Relaxed structures from a DFT study of interstitial H in amorphous InGaZnO4

They can include metastable forms and reference structures, such as a clean host or a free molecule. Learned potentials proposed many of the starting structures, and made any amorphous part.

A periodic cell (Ga24HIn24O96Zn24, charge +1), relaxed in r2SCAN:
169
Lattice="12.9211 0 0 0 12.9211 0 0 0 12.9211" pbc="T T T"
O 3.592 12.34 0.047
Zn 11.916 5.244 0.119
Ga 8.89 6.846 0.154
O 9.093 11.476 0.23
O 8.32 3.687 0.27
In 3.712 4.716 0.476
O 2.86 6.782 0.499
Ga 9.99 0.093 0.589
O 5.966 7.9 0.632
Ga 4.123 8.209 0.809
O 1.237 11.215 0.831
O 6.44 1.51 1.143
O 5.811 4.886 1.112
O 11.351 9.75 1.058
In 7.384 9.69 1.234
O 3.467 2.488 1.313
O 0.541 2.592 1.414
O 9.611 1.649 1.469
In 12.127 7.852 1.468
Ga 12.496 11.097 1.501
Ga 7.931 2.465 1.625
O 12.91 5.905 1.585
O 11.493 12.667 1.602
O 3.81 9.77 1.703
O 8.15 6.535 1.855
In 11.48 2.689 2.02
Ga 6.238 6.48 2.004
In 2.909 11.592 2.009
H 9.955 9.988 2.078
Ga 1.998 3.193 2.309
Zn 1.688 6.533 2.326
Zn 4.895 1.513 2.355
O 2.848 4.867 2.403
O 4.513 7.302 2.608
O 0.937 8.467 2.601
O 9.183 9.767 2.648
O 10.794 4.407 2.87
O 6.281 10.056 2.895
O 3.748 0.126 3.135
Zn 9.395 5.647 3.053
O 10.834 7.239 3.232
O 8.111 2.975 3.348
O 12.512 10.95 3.366
Zn 12.195 5.487 3.677
In 4.098 9.163 3.688
O 4.964 2.811 3.761
In 11.323 12.627 3.849
O 11.562 1.793 3.942
Zn 3.932 5.947 3.93
O 6.213 5.902 3.91
O 9.162 0.19 4.045
Ga 9.873 8.589 3.966
Ga 0.81 9.705 3.964
O 2.467 10.627 3.99
O 1.88 2.739 4.071
O 1.038 6.063 4.195
Zn 9.595 2.161 4.338
In 6.614 3.877 4.368
O 8.11 8.201 4.527
Ga 7.037 9.678 4.468
Ga 3.527 3.014 4.885
O 8.682 5.358 4.947
In 2.898 12.736 5.004
O 0.869 0.228 5.109
O 3.298 7.666 5.101
Ga 7.413 6.657 5.17
Ga 7.852 12.744 5.224
In 0.203 2.461 5.338
O 3.86 4.741 5.432
Ga 1.511 7.247 5.449
O 5.382 9.465 5.35
O 10.569 9.481 5.382
O 6.094 0.158 5.504
O 12.015 4.354 5.472
O 0.513 8.806 5.601
O 7.761 10.87 5.651
O 11.25 12.362 5.899
O 3.563 1.594 6.074
O 9.524 2.725 6.174
O 6.385 3.482 6.35
In 10.102 4.728 6.457
In 9.776 11.087 6.51
Zn 4.65 7.995 6.585
O 3.515 11.636 6.649
O 6.499 6.94 6.745
In 5.565 11.248 6.692
Ga 12.886 12.64 6.658
O 1.583 3.586 6.94
In 11.734 8.536 6.923
In 5.673 1.639 7.006
O 10.487 6.861 7.002
O 8.61 12.861 6.975
Zn 0.066 4.919 7.068
O 1.256 6.471 7.159
O 0.043 1.469 7.258
In 3.02 5.107 7.272
Zn 6.651 5.039 7.429
Ga 9.062 1.649 7.536
O 0.436 11.188 7.638
Zn 2.337 1.967 7.749
Zn 2.264 10.766 7.744
O 3.879 6.884 7.968
O 5.501 9.637 8.045
O 8.578 5.121 8.066
O 10.682 10.101 8.066
O 11.514 4.314 8.198
O 5.762 12.663 8.257
Zn 6.68 8.147 8.387
O 7.52 2.005 8.541
O 4.329 2.095 8.534
Ga 9.395 6.749 8.524
Zn 12.03 2.39 8.622
Zn 1.716 7.713 8.713
O 10.311 1.49 8.847
O 2.765 9.318 8.84
O 12.744 8.38 8.922
O 8.447 8.274 8.972
O 2.118 0.546 9.108
O 5.945 4.953 9.173
Zn 7.349 0.151 9.295
O 3.104 4.447 9.287
In 12.38 10.451 9.423
Zn 9.383 9.854 9.522
In 4.162 0.209 9.565
Zn 7.954 3.777 9.564
Ga 4.416 9.57 9.588
In 4.41 6.294 9.929
O 8.91 11.831 9.92
O 11.941 12.516 9.936
Ga 11.236 4.662 10.03
O 10.432 6.397 9.957
In 4.844 3.383 10.092
Ga 10.258 0.238 10.159
O 5.508 8.116 10.193
Ga 0.789 0.05 10.289
O 12.758 3.148 10.274
O 2.245 6.704 10.426
O 9.686 3.758 10.549
In 1.433 4.61 10.502
O 1.117 11.147 10.519
O 4.139 11.191 10.477
O 10.877 9.576 10.795
In 11.797 7.618 10.901
O 12.563 5.571 11.133
O 6.568 12.913 11.133
O 4.372 1.604 11.234
O 6.744 3.207 11.161
O 4.79 5.026 11.613
Zn 6.742 8.093 11.72
Zn 7.897 11.597 11.651
O 9.921 1.022 11.827
O 0.972 0.892 11.894
O 7.636 6.216 11.863
Ga 1.964 7.608 12.009
O 3.306 8.929 12.033
In 2.391 10.78 12.013
Zn 5.222 11.698 12.111
Zn 6.234 1.585 12.151
Ga 9.681 2.918 12.159
O 2.142 3.667 12.204
Zn 0.154 2.63 12.264
O 0.299 8.213 12.328
O 6.536 10.358 12.344
Ga 6.741 4.683 12.372
Zn 10.113 9.858 12.523
In 2.808 1.491 12.573
O 8.551 8.66 12.703
O 11.332 3.387 12.888
O 10.716 6.85 12.915

A periodic cell (Ga24HIn24O96Zn24, charge +1), relaxed in HSE06:
169
Lattice="12.9211 0 0 0 12.9211 0 0 0 12.9211" pbc="T T T"
O 10.704 6.857 -0.001
O 3.61 12.317 0.04
Zn 11.898 5.254 0.115
O 8.305 3.669 0.246
Ga 8.877 6.865 0.165
O 9.082 11.473 0.224
In 3.71 4.729 0.473
O 2.874 6.791 0.528
Ga 9.982 0.092 0.586
O 5.96 7.92 0.687
Ga 4.129 8.222 0.876
O 1.261 11.228 0.857
O 11.401 9.749 1.033
O 6.437 1.526 1.135
O 5.795 4.908 1.089
In 7.496 9.822 1.218
O 3.458 2.46 1.312
O 0.535 2.587 1.421
O 9.61 1.653 1.457
In 12.122 7.844 1.472
Ga 12.515 11.107 1.508
Ga 7.928 2.471 1.619
O 12.891 5.905 1.589
O 11.481 12.655 1.587
O 8.151 6.495 1.849
O 3.859 9.77 1.807
In 11.484 2.69 2.022
Ga 6.244 6.486 2.003
In 2.941 11.576 2.018
H 10.094 9.937 2.077
Ga 2.003 3.17 2.305
Zn 1.669 6.51 2.328
Zn 4.894 1.507 2.363
O 2.841 4.847 2.391
O 0.91 8.466 2.621
O 9.306 9.791 2.645
O 4.501 7.306 2.665
O 6.458 10.355 2.825
O 10.79 4.384 2.885
O 3.736 0.116 3.145
Zn 9.391 5.63 3.065
O 10.83 7.231 3.234
O 8.101 2.999 3.338
O 12.471 10.954 3.366
Zn 12.181 5.491 3.685
O 4.943 2.816 3.766
In 3.951 9.125 3.768
In 11.266 12.624 3.82
O 11.559 1.774 3.929
Zn 3.931 5.911 3.932
O 6.222 5.874 3.9
O 9.148 0.21 4.036
Ga 9.854 8.573 3.962
Ga 0.748 9.705 3.977
O 2.399 10.626 4
O 1.871 2.743 4.074
O 1.033 6.063 4.2
Zn 9.592 2.183 4.333
In 6.595 3.861 4.367
O 8.05 8.216 4.428
Ga 7.018 9.731 4.385
Ga 3.51 3.013 4.898
O 8.696 5.403 4.973
In 2.89 12.747 5.004
O 0.886 0.247 5.13
Ga 7.4 6.68 5.145
O 3.262 7.662 5.166
Ga 7.859 12.721 5.218
In 0.192 2.449 5.329
O 5.373 9.488 5.257
O 10.513 9.408 5.425
O 6.115 0.163 5.521
O 12.003 4.336 5.478
O 3.842 4.736 5.453
Ga 1.474 7.234 5.47
O 0.465 8.786 5.608
O 7.752 10.856 5.648
O 11.258 12.291 5.851
O 3.576 1.59 6.076
O 9.516 2.729 6.176
O 6.388 3.475 6.342
In 10.097 4.724 6.469
In 9.775 11.055 6.497
Zn 4.656 8.002 6.604
O 3.526 11.608 6.598
Ga 12.862 12.646 6.64
O 6.498 6.947 6.728
In 5.567 11.245 6.657
O 1.591 3.57 6.939
In 11.711 8.51 6.947
In 5.683 1.638 7.002
O 10.497 6.831 7.043
O 8.645 12.84 6.951
Zn 0.063 4.885 7.07
O 12.895 1.474 7.23
O 1.235 6.454 7.17
In 3.002 5.111 7.286
Zn 6.656 5.038 7.429
Ga 9.08 1.623 7.52
Zn 2.26 10.777 7.709
O 0.441 11.23 7.654
Zn 2.37 1.976 7.755
O 3.841 6.886 7.983
O 5.481 9.597 7.972
O 8.571 5.103 8.093
O 10.698 10.108 8.061
O 11.506 4.311 8.209
O 5.751 12.638 8.246
Zn 6.693 8.143 8.393
O 7.536 1.977 8.52
O 4.36 2.091 8.536
Zn 12.021 2.393 8.629
Ga 9.397 6.723 8.552
Zn 1.727 7.71 8.722
O 2.76 9.334 8.815
O 10.304 1.478 8.852
O 12.748 8.387 8.927
O 8.462 8.265 8.959
O 2.136 0.547 9.103
O 5.876 4.976 9.138
Zn 7.34 0.135 9.281
O 3.068 4.433 9.29
In 12.395 10.455 9.415
Ga 4.416 9.581 9.535
Zn 9.411 9.838 9.513
In 4.176 0.218 9.564
Zn 7.995 3.723 9.562
In 4.402 6.31 9.93
O 8.92 11.827 9.912
O 11.953 12.515 9.949
Ga 11.251 4.656 10.04
O 10.446 6.391 9.976
In 4.832 3.405 10.081
Ga 10.268 0.229 10.159
O 5.488 8.142 10.186
Ga 0.805 0.046 10.279
O 12.773 3.154 10.279
O 4.147 11.189 10.444
In 1.44 4.614 10.532
O 2.263 6.717 10.456
O 1.115 11.148 10.533
O 9.712 3.742 10.562
O 10.898 9.57 10.787
In 11.815 7.614 10.898
O 6.568 0 11.131
O 6.733 3.239 11.134
O 12.573 5.568 11.133
O 4.373 1.615 11.22
O 4.77 5.032 11.601
Zn 7.903 11.606 11.623
O 9.922 1.009 11.827
Zn 6.695 8.159 11.775
O 1.01 0.895 11.877
O 7.61 6.257 11.879
Ga 1.983 7.619 12.041
In 2.385 10.801 12.021
Zn 6.239 1.607 12.135
O 3.286 8.964 12.126
Zn 5.233 11.665 12.075
Ga 9.694 2.909 12.172
O 2.152 3.672 12.221
Zn 0.166 2.619 12.27
O 0.301 8.181 12.331
O 6.564 10.331 12.299
Ga 6.733 4.707 12.356
Zn 10.146 9.848 12.521
In 2.831 1.485 12.566
O 8.573 8.681 12.742
O 11.338 3.383 12.897

A periodic cell (Ga24HIn24O96Zn24, charge +1), relaxed in r2SCAN:
169
Lattice="12.9211 0 0 0 12.9211 0 0 0 12.9211" pbc="T T T"
Zn 11.963 5.203 0.059
Ga 8.911 6.822 0.146
O 3.634 12.305 0.07
O 9.106 11.464 0.235
O 8.348 3.686 0.289
In 3.726 4.707 0.483
O 2.887 6.773 0.499
Ga 10 0.085 0.596
O 5.98 7.888 0.641
Ga 4.136 8.202 0.813
O 1.262 11.144 0.849
O 11.379 9.717 1.044
O 5.823 4.872 1.126
O 6.463 1.493 1.171
In 7.425 9.679 1.236
O 3.493 2.474 1.349
O 0.558 2.582 1.431
O 9.633 1.639 1.485
O 0.009 5.866 1.545
In 12.134 7.809 1.454
Ga 12.512 11.073 1.499
Ga 7.952 2.457 1.638
O 11.507 12.643 1.596
O 3.844 9.753 1.719
O 8.167 6.52 1.85
In 11.495 2.69 2.018
Ga 6.252 6.471 2.008
In 2.93 11.568 2.016
H 10.001 9.955 2.075
Ga 2.015 3.184 2.325
Zn 1.69 6.509 2.324
Zn 4.916 1.487 2.385
O 2.862 4.861 2.414
O 4.529 7.288 2.618
O 0.94 8.433 2.595
O 9.225 9.754 2.648
O 10.81 4.395 2.893
O 6.323 10.073 2.887
Zn 9.402 5.631 3.051
O 3.756 0.105 3.153
O 10.85 7.221 3.228
O 8.135 2.981 3.357
O 12.519 10.927 3.363
Zn 12.199 5.477 3.697
In 4.105 9.142 3.699
O 4.981 2.79 3.785
In 11.338 12.617 3.843
O 11.575 1.785 3.941
Zn 3.949 5.93 3.933
O 6.229 5.888 3.912
Ga 9.896 8.575 3.971
Ga 0.82 9.682 3.952
O 2.475 10.602 3.993
O 9.171 0.186 4.052
O 1.886 2.74 4.09
O 1.038 6.044 4.199
Zn 9.614 2.15 4.35
In 6.627 3.865 4.377
O 8.124 8.199 4.522
Ga 7.057 9.684 4.465
Ga 3.537 2.997 4.9
O 8.7 5.368 4.949
In 2.901 12.719 5.021
O 0.877 0.219 5.114
O 3.309 7.648 5.116
Ga 7.42 6.658 5.165
Ga 7.866 12.746 5.239
O 5.401 9.461 5.341
In 0.207 2.446 5.353
O 3.869 4.728 5.438
O 10.577 9.47 5.391
O 6.106 0.157 5.515
O 12.024 4.348 5.512
Ga 1.52 7.226 5.453
O 0.527 8.786 5.59
O 7.771 10.87 5.664
O 11.259 12.347 5.887
O 3.57 1.583 6.092
O 9.528 2.729 6.183
O 6.398 3.481 6.361
In 10.113 4.729 6.453
In 9.785 11.082 6.513
Zn 4.648 8.004 6.599
O 6.512 6.934 6.745
In 5.568 11.238 6.696
O 3.519 11.621 6.665
Ga 12.887 12.636 6.662
In 11.776 8.568 6.929
In 5.685 1.633 7.017
O 1.59 3.578 6.977
O 10.555 6.862 6.993
O 8.632 12.868 6.986
Zn 0.08 4.909 7.101
O 1.274 6.461 7.17
O 0.01 1.466 7.256
In 3.037 5.094 7.279
Zn 6.665 5.045 7.427
Ga 9.077 1.657 7.553
O 0.434 11.165 7.617
Zn 2.344 1.958 7.778
Zn 2.27 10.793 7.806
O 8.615 5.163 8.047
O 3.918 6.858 7.982
O 5.446 9.608 8.031
O 10.718 10.123 8.071
O 11.545 4.297 8.27
O 5.783 12.643 8.264
Ga 9.368 6.839 8.432
Zn 6.649 8.147 8.393
O 7.524 2.005 8.548
O 4.352 2.077 8.553
Zn 12.065 2.382 8.697
Zn 1.715 7.687 8.737
O 10.313 1.527 8.88
O 8.44 8.368 8.857
O 12.754 8.386 8.942
O 2.745 9.301 8.869
O 2.144 0.503 9.083
O 6.015 4.905 9.198
Zn 7.359 0.151 9.306
O 3.153 4.436 9.294
In 12.409 10.489 9.439
Zn 9.412 9.881 9.519
In 4.178 0.185 9.57
Zn 7.879 3.794 9.57
Ga 4.399 9.541 9.606
In 4.421 6.258 9.939
O 10.33 6.536 9.945
O 8.929 11.841 9.922
Ga 11.017 4.816 9.961
O 11.96 12.554 9.961
In 4.857 3.353 10.121
Ga 10.269 0.249 10.166
O 5.515 8.094 10.197
Ga 0.8 0.163 10.313
O 0.232 2.729 10.257
O 2.226 6.643 10.43
In 1.433 4.486 10.473
O 1.144 11.21 10.49
O 4.159 11.17 10.484
O 9.623 3.786 10.557
O 10.9 9.588 10.793
In 11.821 7.62 10.872
O 12.487 5.419 10.998
O 6.58 12.888 11.145
O 4.386 1.571 11.247
O 6.742 3.174 11.209
O 4.816 5.019 11.622
Zn 7.918 11.581 11.648
Zn 6.748 8.091 11.735
O 9.907 1.022 11.835
O 7.641 6.203 11.866
O 1.034 0.749 12.034
Ga 1.993 7.578 11.999
O 3.299 8.931 12.032
In 2.387 10.802 11.998
Zn 5.244 11.65 12.118
Zn 6.243 1.545 12.181
Ga 9.692 2.913 12.161
O 2.184 3.659 12.229
Zn 0.202 2.527 12.291
O 0.305 8.124 12.314
O 6.571 10.315 12.327
Ga 6.753 4.669 12.39
Zn 10.132 9.85 12.521
In 2.853 1.465 12.614
O 8.585 8.638 12.71
O 11.37 3.34 12.853
O 10.737 6.797 12.882

A periodic cell (Ga24HIn24O96Zn24, charge +1), relaxed in HSE06:
169
Lattice="12.9211 0 0 0 12.9211 0 0 0 12.9211" pbc="T T T"
Zn 11.94 5.213 0.061
O 3.65 12.279 0.063
Ga 8.897 6.842 0.16
O 9.1 11.463 0.221
O 8.336 3.667 0.274
In 3.721 4.72 0.479
O 2.897 6.778 0.528
Ga 9.993 0.086 0.59
O 5.97 7.904 0.697
Ga 4.139 8.211 0.882
O 1.288 11.166 0.877
O 11.434 9.719 1.013
O 5.802 4.89 1.109
O 6.461 1.503 1.169
In 7.541 9.82 1.22
O 3.477 2.436 1.349
O 0.546 2.577 1.43
O 9.629 1.635 1.484
In 12.131 7.805 1.458
Ga 12.532 11.086 1.506
Ga 7.951 2.458 1.638
O 12.91 5.87 1.552
O 11.496 12.633 1.581
O 8.166 6.48 1.845
O 3.902 9.753 1.825
In 11.495 2.688 2.018
Ga 6.256 6.475 2.009
In 2.967 11.551 2.027
H 10.142 9.912 2.067
Ga 2.015 3.156 2.318
Zn 1.672 6.487 2.325
Zn 4.914 1.477 2.393
O 2.85 4.835 2.399
O 0.917 8.433 2.615
O 9.352 9.785 2.638
O 4.508 7.287 2.676
O 6.519 10.4 2.817
O 10.811 4.375 2.901
Zn 9.405 5.618 3.059
O 3.748 0.091 3.167
O 10.848 7.22 3.227
O 8.12 3 3.353
O 12.474 10.931 3.362
Zn 12.188 5.483 3.702
O 4.955 2.797 3.785
In 3.95 9.098 3.782
In 11.276 12.611 3.813
O 11.57 1.765 3.928
Zn 3.938 5.887 3.93
O 6.24 5.863 3.903
O 9.157 0.203 4.049
Ga 9.875 8.566 3.96
Ga 0.757 9.682 3.964
O 2.405 10.599 4.003
O 1.872 2.741 4.092
O 1.036 6.049 4.206
Zn 9.609 2.169 4.348
In 6.603 3.85 4.373
O 8.061 8.223 4.412
Ga 7.034 9.745 4.38
Ga 3.517 2.993 4.91
O 8.725 5.422 4.968
In 2.895 12.733 5.022
O 0.894 0.237 5.137
Ga 7.416 6.686 5.133
O 3.272 7.645 5.187
O 5.39 9.489 5.244
Ga 7.87 12.728 5.237
In 0.191 2.433 5.343
O 10.514 9.402 5.433
O 6.126 0.169 5.536
O 12.015 4.334 5.516
O 3.843 4.72 5.453
Ga 1.484 7.215 5.48
O 0.481 8.77 5.6
O 7.755 10.86 5.666
O 11.269 12.272 5.839
O 3.581 1.58 6.097
O 9.519 2.736 6.187
O 6.39 3.484 6.351
In 10.108 4.727 6.462
In 9.78 11.056 6.5
Zn 4.664 8.001 6.611
O 3.531 11.591 6.613
Ga 12.863 12.64 6.644
O 6.522 6.947 6.723
In 5.573 11.239 6.66
In 11.747 8.546 6.947
In 5.698 1.639 7.02
O 1.597 3.562 6.985
O 10.57 6.835 7.032
O 8.666 12.853 6.966
Zn 0.077 4.877 7.105
O 12.857 1.469 7.225
O 1.263 6.444 7.188
In 3.021 5.093 7.293
Zn 6.667 5.054 7.42
Ga 9.094 1.64 7.545
O 0.443 11.206 7.636
Zn 2.266 10.773 7.741
Zn 2.38 1.966 7.789
O 3.926 6.83 7.988
O 5.443 9.579 7.962
O 8.611 5.155 8.058
O 10.731 10.131 8.062
O 11.537 4.295 8.278
O 5.769 12.619 8.256
Zn 6.671 8.15 8.395
O 7.534 1.984 8.527
Ga 9.376 6.815 8.457
O 4.381 2.072 8.559
Zn 12.066 2.383 8.703
Zn 1.713 7.681 8.756
O 2.754 9.295 8.819
O 10.311 1.516 8.886
O 8.459 8.355 8.853
O 12.754 8.392 8.946
O 2.158 0.514 9.096
O 5.999 4.901 9.185
Zn 7.35 0.139 9.29
O 3.135 4.428 9.303
In 12.42 10.487 9.429
Ga 4.405 9.548 9.546
Zn 9.436 9.87 9.508
In 4.188 0.187 9.57
Zn 7.885 3.777 9.568
In 4.432 6.261 9.937
O 8.938 11.84 9.913
Ga 11.036 4.807 9.973
O 10.348 6.526 9.961
O 11.97 12.544 9.974
In 4.849 3.364 10.12
Ga 10.28 0.241 10.167
O 5.499 8.115 10.187
Ga 0.816 0.131 10.309
O 0.216 2.775 10.269
O 4.161 11.159 10.448
In 1.443 4.494 10.502
O 2.253 6.66 10.454
O 1.141 11.189 10.511
O 9.635 3.782 10.562
O 10.918 9.582 10.784
In 11.833 7.617 10.873
O 12.499 5.427 11.005
O 6.576 12.892 11.14
O 4.384 1.573 11.237
O 6.727 3.194 11.203
O 4.802 5.024 11.612
Zn 7.922 11.589 11.618
O 9.91 1.016 11.835
Zn 6.703 8.146 11.79
O 7.616 6.238 11.887
O 1.062 0.755 12.01
Ga 2.011 7.585 12.028
In 2.382 10.814 12.014
O 3.279 8.96 12.128
Zn 5.251 11.616 12.08
Zn 6.245 1.556 12.174
Ga 9.695 2.911 12.163
O 2.2 3.661 12.241
Zn 0.201 2.519 12.289
O 0.309 8.091 12.314
O 6.597 10.294 12.288
Ga 6.746 4.688 12.385
Zn 10.165 9.839 12.517
In 2.868 1.456 12.605
O 8.605 8.66 12.751
O 11.364 3.339 12.862
O 10.724 6.807 12.889

A periodic cell (Ga24HIn24O96Zn24, charge +1), relaxed in r2SCAN:
169
Lattice="12.9211 0 0 0 12.9211 0 0 0 12.9211" pbc="T T T"
Zn 11.929 5.242 0.109
O 3.64 12.268 0.067
Ga 8.895 6.856 0.17
O 9.087 11.487 0.247
O 8.361 3.702 0.268
In 3.769 4.65 0.483
O 2.851 6.728 0.523
Ga 9.998 0.094 0.607
O 5.965 7.897 0.648
Ga 4.137 8.152 0.832
O 1.269 11.211 0.893
O 6.493 1.504 1.145
O 5.854 4.869 1.12
O 11.431 9.75 1.06
O 3.51 2.399 1.309
In 7.453 9.793 1.277
O 0.56 2.576 1.429
In 12.072 7.847 1.449
O 9.643 1.671 1.463
Ga 12.504 11.122 1.537
Ga 7.964 2.49 1.626
O 12.914 5.953 1.574
O 11.502 12.684 1.619
O 3.433 9.566 1.777
O 8.17 6.532 1.873
In 11.499 2.709 2.041
Ga 6.268 6.475 2.012
In 2.983 11.589 2.035
H 1.687 9.026 2.074
Ga 2.053 3.09 2.31
Zn 1.742 6.329 2.267
Zn 4.967 1.497 2.377
O 2.909 4.759 2.406
O 4.538 7.258 2.614
O 0.976 8.632 2.63
O 6.067 10.041 2.831
O 10.831 4.463 2.867
O 8.765 9.965 2.955
Zn 9.43 5.715 3.105
O 3.82 0.113 3.162
O 10.801 7.369 3.176
O 8.157 3.006 3.343
O 12.538 11.017 3.409
Zn 12.234 5.47 3.709
In 4.206 9.164 3.718
O 5.012 2.822 3.76
O 6.242 5.905 3.941
Ga 9.82 8.737 3.885
In 11.269 12.645 3.852
O 9.167 0.254 4.047
O 11.589 1.81 3.958
Zn 4.041 5.964 3.983
O 1.92 2.712 4.087
O 1.042 6.186 4.119
Ga 0.835 9.875 4.125
O 2.523 10.671 4.061
Ga 7.213 9.754 4.251
Zn 9.621 2.203 4.36
In 6.667 3.885 4.387
O 8.151 8.195 4.653
Ga 3.574 3.013 4.883
O 8.698 5.344 4.973
In 2.967 12.742 5.044
O 3.353 7.682 5.122
O 0.936 0.226 5.156
Ga 7.436 6.67 5.22
Ga 7.874 12.766 5.23
O 5.517 9.44 5.334
O 10.62 9.514 5.347
In 0.244 2.442 5.358
O 3.863 4.742 5.438
Ga 1.574 7.269 5.448
O 6.115 0.181 5.485
O 12.066 4.367 5.475
O 0.546 8.817 5.617
O 7.77 10.902 5.623
O 11.268 12.372 5.906
O 3.606 1.609 6.087
O 9.573 2.735 6.199
O 6.408 3.468 6.359
In 10.136 4.738 6.476
In 9.784 11.079 6.497
Zn 4.721 8.02 6.606
In 5.648 11.19 6.645
O 3.591 11.639 6.687
Ga 12.905 12.639 6.672
O 6.515 6.895 6.802
In 11.726 8.54 6.909
In 5.713 1.616 7.01
O 1.614 3.58 6.957
O 10.514 6.852 7.024
O 8.639 12.871 6.981
Zn 0.103 4.912 7.089
O 1.287 6.47 7.131
O 0.059 1.467 7.276
In 3.054 5.104 7.29
Zn 6.689 5.008 7.453
Ga 9.099 1.65 7.55
O 0.471 11.179 7.638
Zn 2.379 1.965 7.766
Zn 2.308 10.779 7.752
O 3.894 6.887 7.982
O 5.513 9.595 8.036
O 8.615 5.106 8.094
O 10.7 10.099 8.063
O 11.555 4.312 8.212
O 5.82 12.619 8.234
Zn 6.717 8.128 8.412
O 4.372 2.063 8.544
Ga 9.421 6.74 8.548
O 7.553 1.998 8.553
Zn 12.059 2.384 8.645
Zn 1.743 7.703 8.706
O 10.337 1.494 8.871
O 12.763 8.369 8.919
O 2.77 9.316 8.85
O 8.483 8.269 8.994
O 2.154 0.523 9.108
O 5.971 4.927 9.191
Zn 7.393 0.126 9.276
O 3.137 4.415 9.296
In 12.407 10.438 9.422
In 4.208 0.164 9.531
Zn 9.426 9.843 9.544
Zn 7.996 3.755 9.583
Ga 4.433 9.544 9.579
In 4.452 6.279 9.934
O 8.953 11.823 9.921
O 11.979 12.511 9.92
Ga 11.273 4.662 10.044
O 10.47 6.393 9.972
In 4.879 3.353 10.102
Ga 10.297 0.229 10.169
O 5.532 8.109 10.211
Ga 0.827 0.026 10.291
O 12.791 3.137 10.299
O 2.278 6.678 10.423
In 1.471 4.585 10.519
O 1.135 11.125 10.548
O 4.158 11.164 10.473
O 9.729 3.754 10.567
O 10.905 9.585 10.832
In 11.827 7.628 10.907
O 12.607 5.573 11.142
O 6.606 12.891 11.121
O 4.418 1.554 11.229
O 6.779 3.193 11.175
O 4.817 5.004 11.621
Zn 7.935 11.576 11.635
O 9.961 1.012 11.838
Zn 6.75 8.15 11.766
O 1.005 0.863 11.903
O 7.645 6.237 11.874
Ga 1.993 7.567 12.005
In 2.394 10.733 12.048
O 3.335 8.89 12.051
Zn 5.259 11.674 12.069
Zn 6.282 1.558 12.15
Ga 9.723 2.909 12.175
O 2.187 3.624 12.214
Zn 0.193 2.604 12.285
O 0.343 8.205 12.343
O 6.571 10.336 12.347
Ga 6.779 4.685 12.372
In 2.854 1.435 12.553
Zn 10.143 9.868 12.598
O 8.583 8.674 12.762
O 11.373 3.385 12.904
O 10.724 6.837 12.902
